Relaxed structures from a DFT study of these cases:
- the added Ru atom (originally bonded to 3 Ru) carrying 3 hfac on Ru(0001) with an adatom
- the etch reaction Ru(s) + 3 Hhfac(g) → Ru(hfac)3(g) + 1.5 H2(g) of bulk Ru (P63/mmc)
- the reaction Ru(hfac)2* + Hhfac(g) → Ru(hfac)3* + 0.5 H2(g) at the added Ru atom (originally bonded to 3 Ru) on Ru(0001) with an adatom
- the reaction Ru(hfac)3* → Ru(hfac)3(g) at the added Ru atom (originally bonded to 3 Ru) on Ru(0001) with an adatom
- the added Ru atom (originally bonded to 3 Ru) carrying 2 hfac on Ru(0001) with an adatom
- the reaction Ru* + 3 Hhfac(g) → Ru(hfac)3(g) + 1.5 H2(g) at the added Ru atom (originally bonded to 3 Ru) on Ru(0001) with an adatom

They can include metastable forms and reference structures, such as a clean host or a free molecule. Learned potentials proposed many of the starting structures, and made any amorphous part.

A slab (C15F18H3O6Ru76), relaxed in r2SCAN+rVV10 with the first 25 atoms held:
118
Lattice="13.485 0 0 6.7425 11.6784 0 0 0 25" pbc="T T F"
Ru 0 0 6
Ru 2.697 0 6
Ru 5.394 0 6
Ru 8.091 0 6
Ru 10.788 0 6
Ru 1.349 2.336 6
Ru 4.045 2.336 6
Ru 6.742 2.336 6
Ru 9.44 2.336 6
Ru 12.137 2.336 6
Ru 2.697 4.671 6
Ru 5.394 4.671 6
Ru 8.091 4.671 6
Ru 10.788 4.671 6
Ru 13.485 4.671 6
Ru 4.045 7.007 6
Ru 6.742 7.007 6
Ru 9.44 7.007 6
Ru 12.137 7.007 6
Ru 14.834 7.007 6
Ru 5.394 9.343 6
Ru 8.091 9.343 6
Ru 10.788 9.343 6
Ru 13.485 9.343 6
Ru 16.182 9.343 6
Ru 8.071 1.546 8.035
Ru 5.391 1.563 8.049
Ru 10.786 1.552 8.049
Ru 9.431 3.901 8.026
Ru 12.16 3.89 8.042
Ru 16.183 6.228 8.049
Ru 12.165 8.548 8.049
Ru 10.777 10.904 8.038
Ru 2.692 1.56 8.054
Ru 13.485 1.55 8.08
Ru 4.048 3.894 8.067
Ru 6.737 3.886 8.053
Ru 14.837 3.885 8.058
Ru 5.4 6.225 8.054
Ru 8.087 6.226 8.054
Ru 10.788 6.244 8.065
Ru 13.492 6.226 8.057
Ru 9.442 8.548 8.078
Ru 6.756 8.564 8.07
Ru 14.843 8.565 8.066
Ru 17.539 8.567 8.053
Ru 8.085 10.9 8.062
Ru 13.489 10.903 8.062
Ru 16.179 10.905 8.065
Ru 18.873 10.902 8.06
Ru 6.714 2.319 10.1
Ru 9.435 2.347 10.106
Ru 1.36 2.355 10.109
Ru 4.043 2.366 10.101
Ru 12.131 2.38 10.116
Ru 10.849 4.62 10.052
Ru 2.718 4.665 10.098
Ru 5.368 4.665 10.105
Ru 13.528 4.658 10.093
Ru 6.703 7.02 10.11
Ru 12.178 6.99 10.13
Ru 14.87 7.014 10.103
Ru 17.525 7.005 10.093
Ru 10.927 9.328 10.084
Ru 13.536 9.332 10.094
Ru 16.209 9.345 10.107
Ru 18.864 9.339 10.096
Ru 8.107 9.363 10.147
Ru 12.108 11.665 10.139
Ru 14.841 11.676 10.113
Ru 17.51 11.663 10.107
Ru 20.189 11.667 10.109
Ru 2.663 0.046 10.198
Ru 8.029 4.666 10.172
Ru 9.457 6.903 10.162
O 11.028 3.685 11.912
O 11.549 9.672 12.033
C 9.818 3.063 12.113
C 8.393 5.303 12.25
O 9.392 6.222 12.16
O 8.62 9.664 12.223
C 11.534 11.069 12.161
C 8.602 3.882 12.256
Ru 10.15 8.253 12.306
C 8.925 10.994 12.285
C 10.193 11.648 12.29
O 11.839 7.053 12.389
F 6.797 7.029 12.593
F 20.084 11.443 12.553
H 3.435 0.961 12.733
H 7.767 3.328 12.677
F 13.513 4.82 12.653
F 14.606 6.701 12.829
F 10.927 1.108 12.91
C 1.098 0.024 13.076
F 1.229 1.359 13.102
F 6.18 5.005 13.121
C 7.241 5.822 13.079
F 13.701 10.938 13.12
C 9.944 1.994 13.186
F 8.809 1.296 13.35
C 12.471 11.449 13.291
F 5.843 1.106 13.413
C 13.656 5.935 13.414
C 12.346 6.706 13.517
F 7.624 6.061 14.338
O 9.997 8.389 14.32
F 7.808 11.269 14.334
F 10.252 2.54 14.38
F 12.022 10.979 14.478
F 14.132 5.54 14.586
C 11.872 6.975 14.789
C 10.768 7.775 15.104
H 12.426 6.562 15.616
C 10.408 8.001 16.577
F 9.149 7.611 16.807
F 10.502 9.302 16.878
F 11.21 7.324 17.41

A slab (C15F18H3O6Ru76), relaxed in r2SCAN+rVV10 with the first 25 atoms held:
118
Lattice="13.485 0 0 6.7425 11.6784 0 0 0 25" pbc="T T F"
Ru 0 0 6
Ru 2.697 0 6
Ru 5.394 0 6
Ru 8.091 0 6
Ru 10.788 0 6
Ru 1.349 2.336 6
Ru 4.045 2.336 6
Ru 6.742 2.336 6
Ru 9.44 2.336 6
Ru 12.137 2.336 6
Ru 2.697 4.671 6
Ru 5.394 4.671 6
Ru 8.091 4.671 6
Ru 10.788 4.671 6
Ru 13.485 4.671 6
Ru 4.045 7.007 6
Ru 6.742 7.007 6
Ru 9.44 7.007 6
Ru 12.137 7.007 6
Ru 14.834 7.007 6
Ru 5.394 9.343 6
Ru 8.091 9.343 6
Ru 10.788 9.343 6
Ru 13.485 9.343 6
Ru 16.182 9.343 6
Ru 10.798 1.547 8.048
Ru 2.691 1.57 8.048
Ru 8.074 1.55 8.025
Ru 6.73 3.889 8.039
Ru 9.437 3.905 8.021
Ru 5.39 6.223 8.048
Ru 6.728 8.553 8.043
Ru 13.483 1.538 8.087
Ru 5.388 1.56 8.058
Ru 4.043 3.896 8.057
Ru 12.159 3.884 8.052
Ru 14.827 3.891 8.066
Ru 8.083 6.221 8.051
Ru 10.798 6.233 8.068
Ru 13.477 6.238 8.069
Ru 16.176 6.229 8.052
Ru 9.471 8.538 8.079
Ru 12.133 8.565 8.072
Ru 14.832 8.567 8.054
Ru 17.528 8.565 8.057
Ru 8.106 10.901 8.056
Ru 10.796 10.907 8.053
Ru 13.497 10.897 8.059
Ru 16.193 10.904 8.061
Ru 18.891 10.912 8.079
Ru 5.44 0.023 10.088
Ru 6.716 2.337 10.08
Ru 9.428 2.346 10.078
Ru 4.048 2.376 10.1
Ru 12.133 2.365 10.13
Ru 14.845 2.37 10.109
Ru 10.857 4.612 10.074
Ru 2.698 4.671 10.099
Ru 5.356 4.662 10.098
Ru 13.516 4.674 10.106
Ru 9.439 6.852 10.143
Ru 6.677 7.002 10.09
Ru 12.134 7.033 10.149
Ru 14.854 7.021 10.104
Ru 17.503 7.003 10.096
Ru 8.049 9.282 10.072
Ru 16.181 9.346 10.106
Ru 18.844 9.323 10.095
Ru 13.517 9.357 10.097
Ru 14.857 11.669 10.097
Ru 17.535 11.677 10.12
Ru 2.745 0.091 10.189
Ru 8.009 4.665 10.151
Ru 10.871 9.415 10.162
Ru 6.798 11.562 10.212
O 10.953 3.619 11.936
C 9.728 3.022 12.1
O 7.83 9.378 12.08
C 8.524 3.858 12.227
C 8.306 5.276 12.228
O 9.296 6.211 12.174
O 10.635 10.061 12.221
C 7.545 10.742 12.222
C 10.078 11.317 12.238
Ru 9.652 8.339 12.251
C 8.688 11.646 12.281
O 11.544 7.391 12.41
H 7.677 3.308 12.626
F 6.664 6.957 12.581
F 5.545 0.376 12.691
H 1.725 0.94 12.713
F 10.642 0.924 12.782
F 13.254 5.14 12.8
F 3.95 1.838 12.946
F 14.267 7.068 12.896
F 6.079 4.91 13.037
C 7.124 5.752 13.044
C 4.244 0.528 13.059
C 9.767 1.895 13.12
F 18.897 10.258 13.144
F 8.564 1.3 13.267
C 6.577 10.893 13.379
C 13.343 6.292 13.501
F 13.058 0.505 13.635
C 11.989 7.008 13.551
F 10.14 2.339 14.333
F 7.469 5.96 14.318
O 9.405 8.361 14.256
F 4.182 0.215 14.358
F 7.085 10.358 14.506
F 13.812 5.981 14.705
C 11.417 7.179 14.8
C 10.213 7.836 15.068
H 11.961 6.794 15.647
C 9.751 7.983 16.524
F 8.578 7.363 16.696
F 9.587 9.275 16.824
F 10.627 7.461 17.393

A slab (C15F18H3O6Ru76), relaxed in r2SCAN+rVV10 with the first 25 atoms held:
118
Lattice="13.485 0 0 6.7425 11.6784 0 0 0 25" pbc="T T F"
Ru 0 0 6
Ru 2.697 0 6
Ru 5.394 0 6
Ru 8.091 0 6
Ru 10.788 0 6
Ru 1.349 2.336 6
Ru 4.045 2.336 6
Ru 6.742 2.336 6
Ru 9.44 2.336 6
Ru 12.137 2.336 6
Ru 2.697 4.671 6
Ru 5.394 4.671 6
Ru 8.091 4.671 6
Ru 10.788 4.671 6
Ru 13.485 4.671 6
Ru 4.045 7.007 6
Ru 6.742 7.007 6
Ru 9.44 7.007 6
Ru 12.137 7.007 6
Ru 14.834 7.007 6
Ru 5.394 9.343 6
Ru 8.091 9.343 6
Ru 10.788 9.343 6
Ru 13.485 9.343 6
Ru 16.182 9.343 6
Ru 8.081 1.549 8.05
Ru 10.793 1.542 8.043
Ru 6.744 3.893 8.04
Ru 9.445 3.886 8.045
Ru 13.513 6.212 8.046
Ru 12.133 8.58 8.03
Ru 10.785 10.914 8.043
Ru 13.486 10.914 8.04
Ru 16.176 10.892 8.048
Ru 18.885 10.891 8.044
Ru 2.687 1.562 8.064
Ru 5.388 1.563 8.072
Ru 13.479 1.567 8.064
Ru 4.046 3.897 8.057
Ru 12.137 3.894 8.08
Ru 14.832 3.892 8.063
Ru 5.408 6.227 8.058
Ru 8.111 6.223 8.074
Ru 10.798 6.235 8.073
Ru 16.192 6.226 8.069
Ru 6.744 8.556 8.058
Ru 9.433 8.573 8.055
Ru 14.834 8.566 8.053
Ru 17.529 8.561 8.055
Ru 8.091 10.904 8.058
Ru 2.688 0.036 10.1
Ru 5.392 0.043 10.096
Ru 1.349 2.326 10.111
Ru 4.042 2.337 10.104
Ru 6.712 2.321 10.099
Ru 9.388 2.258 10.13
Ru 12.073 2.316 10.148
Ru 2.73 4.678 10.11
Ru 5.399 4.673 10.106
Ru 10.778 4.665 10.143
Ru 13.503 4.659 10.141
Ru 4.073 7.006 10.108
Ru 6.739 6.991 10.108
Ru 12.29 7.042 10.076
Ru 14.876 6.993 10.095
Ru 9.454 7.072 10.147
Ru 5.39 9.315 10.09
Ru 16.187 9.327 10.098
Ru 8.044 9.363 10.098
Ru 13.469 9.366 10.123
Ru 17.539 11.614 10.084
Ru 6.745 11.674 10.087
Ru 14.814 11.655 10.094
Ru 8.115 4.639 10.16
Ru 10.749 9.424 10.169
O 12.984 7.462 12.035
O 11.488 2.369 12.163
C 8.994 2.737 12.243
C 8.897 4.213 12.174
O 10.228 4.62 12.151
Ru 11.408 6.19 12.248
O 9.93 7.565 12.207
C 12.936 8.849 12.164
C 10.286 8.882 12.24
C 11.597 9.454 12.24
C 10.226 1.992 12.269
O 13.021 4.84 12.367
F 17.749 11.427 12.532
H 8.132 2.211 12.642
F 7.985 9.358 12.593
H 11.615 10.463 12.642
F 14.521 2.516 12.665
F 15.788 4.276 12.902
F 8.917 0.113 13.002
C 10.13 0.679 13.029
C 9.247 9.635 13.046
F 9.391 10.972 12.993
F 15.131 9.025 13.092
F 7.868 6.114 13.214
C 8.106 4.802 13.333
C 13.823 9.234 13.334
C 14.746 3.607 13.441
F 6.915 4.181 13.45
C 13.514 4.509 13.505
F 13.657 10.518 13.679
F 10.468 0.859 14.306
O 11.349 6.453 14.256
F 9.271 9.275 14.327
F 13.521 8.494 14.427
F 8.763 4.628 14.502
F 15.131 3.159 14.629
C 13.105 4.907 14.763
C 12.093 5.832 15.052
H 13.638 4.497 15.607
C 11.848 6.135 16.538
F 11.015 7.153 16.699
F 11.323 5.054 17.142
F 13.002 6.425 17.161

A slab (C15F18H3O6Ru76), relaxed in r2SCAN+rVV10 with the first 25 atoms held:
118
Lattice="13.485 0 0 6.7425 11.6784 0 0 0 25" pbc="T T F"
Ru 0 0 6
Ru 2.697 0 6
Ru 5.394 0 6
Ru 8.091 0 6
Ru 10.788 0 6
Ru 1.349 2.336 6
Ru 4.045 2.336 6
Ru 6.742 2.336 6
Ru 9.44 2.336 6
Ru 12.137 2.336 6
Ru 2.697 4.671 6
Ru 5.394 4.671 6
Ru 8.091 4.671 6
Ru 10.788 4.671 6
Ru 13.485 4.671 6
Ru 4.045 7.007 6
Ru 6.742 7.007 6
Ru 9.44 7.007 6
Ru 12.137 7.007 6
Ru 14.834 7.007 6
Ru 5.394 9.343 6
Ru 8.091 9.343 6
Ru 10.788 9.343 6
Ru 13.485 9.343 6
Ru 16.182 9.343 6
Ru 2.698 1.556 8.049
Ru 8.084 1.557 8.049
Ru 9.43 3.9 8.038
Ru 12.164 3.877 8.049
Ru 16.197 6.209 8.042
Ru 14.822 8.567 8.026
Ru 17.535 8.568 8.049
Ru 16.181 10.923 8.035
Ru 13.489 1.549 8.066
Ru 5.394 1.554 8.067
Ru 10.787 1.552 8.062
Ru 4.054 3.894 8.058
Ru 6.737 3.895 8.054
Ru 14.839 3.888 8.057
Ru 5.4 6.232 8.081
Ru 8.087 6.234 8.062
Ru 10.803 6.234 8.078
Ru 13.471 6.22 8.065
Ru 6.738 8.568 8.061
Ru 9.446 8.552 8.07
Ru 12.137 8.568 8.054
Ru 8.093 10.891 8.053
Ru 10.794 10.896 8.054
Ru 13.488 10.908 8.053
Ru 18.874 10.9 8.065
Ru 2.697 0.005 10.093
Ru 5.386 0.025 10.106
Ru 8.091 0.033 10.1
Ru 1.361 2.301 10.103
Ru 4.062 2.321 10.098
Ru 6.715 2.323 10.101
Ru 12.171 2.297 10.094
Ru 9.437 2.366 10.138
Ru 2.73 4.641 10.093
Ru 10.87 4.559 10.084
Ru 13.52 4.644 10.129
Ru 5.383 4.651 10.109
Ru 6.732 7.046 10.109
Ru 9.43 6.983 10.146
Ru 14.909 6.98 10.051
Ru 17.488 6.99 10.117
Ru 16.17 9.342 10.105
Ru 8.087 9.357 10.096
Ru 10.758 9.37 10.11
Ru 18.882 9.368 10.107
Ru 6.754 11.653 10.107
Ru 17.536 11.674 10.113
Ru 8.035 4.678 10.198
Ru 12.235 7.043 10.164
Ru 13.459 9.398 10.171
O 15.823 7.293 11.908
O 10.885 3.844 12.032
C 15.75 8.652 12.113
C 9.667 3.161 12.161
O 9.43 6.387 12.222
O 12.799 7.437 12.159
C 13.096 8.762 12.25
C 8.496 4.035 12.291
C 8.43 5.46 12.286
Ru 11.416 5.765 12.307
C 14.431 9.291 12.257
O 13.298 4.902 12.391
F 6.878 7.25 12.552
F 10.804 9.28 12.593
H 7.629 3.554 12.734
F 16.06 4.566 12.66
H 14.492 10.291 12.678
F 14.988 2.671 12.819
F 18.001 8.683 12.9
F 10.861 1.349 13.12
F 6.184 5.266 13.105
C 7.275 6.046 13.077
C 12.071 9.501 13.079
F 12.247 10.828 13.12
C 16.74 9.08 13.183
C 9.804 2.16 13.291
F 8.704 1.393 13.411
C 15.169 3.875 13.414
F 16.767 10.412 13.353
C 13.841 4.616 13.519
O 11.212 5.816 14.319
F 7.635 6.292 14.334
F 12.055 9.05 14.338
F 16.431 8.532 14.375
F 9.986 2.782 14.479
F 2.261 3.654 14.586
C 13.358 4.865 14.792
C 12.115 5.425 15.106
H 13.982 4.569 15.619
C 11.734 5.615 16.579
F 10.551 5.047 16.829
F 11.636 6.922 16.856
F 12.637 5.082 17.413

A molecule (C15F18H3O6Ru, net moment 1 μB), relaxed in r2SCAN+rVV10:
43
C15F18H3O6Ru
Ru -0.139 0.05 0.176
O -0.279 0.378 -1.776
C 0.615 -0.008 -2.59
C 0.26 0.337 -4.039
F -0.887 -0.265 -4.382
F 0.092 1.657 -4.173
F 1.206 -0.052 -4.901
C 1.806 -0.675 -2.316
C 2.213 -1.051 -1.04
C 3.556 -1.764 -0.855
F 4.194 -1.955 -2.016
F 3.374 -2.955 -0.278
F 4.352 -1.035 -0.061
O 1.608 -0.882 0.064
H 2.453 -0.914 -3.144
O -1.895 1 0.361
C -2.988 0.503 -0.022
C -4.156 1.492 0.082
F -4.391 1.782 1.369
F -3.863 2.627 -0.555
F -5.283 0.996 -0.444
C -3.232 -0.805 -0.452
C -2.267 -1.798 -0.435
C -2.647 -3.23 -0.818
F -3.93 -3.335 -1.184
F -1.889 -3.643 -1.842
F -2.44 -4.056 0.213
O -1.039 -1.702 -0.112
H -4.235 -1.07 -0.744
O -0.067 -0.265 2.155
C 0.732 0.343 2.917
C 0.7 -0.19 4.355
F 1.642 0.374 5.121
F 0.889 -1.511 4.366
F -0.493 0.067 4.907
C 1.552 1.433 2.607
C 1.529 2.069 1.377
C 2.382 3.322 1.157
F 3.115 3.633 2.232
F 1.602 4.368 0.867
F 3.217 3.127 0.128
O 0.854 1.765 0.341
H 2.179 1.839 3.383
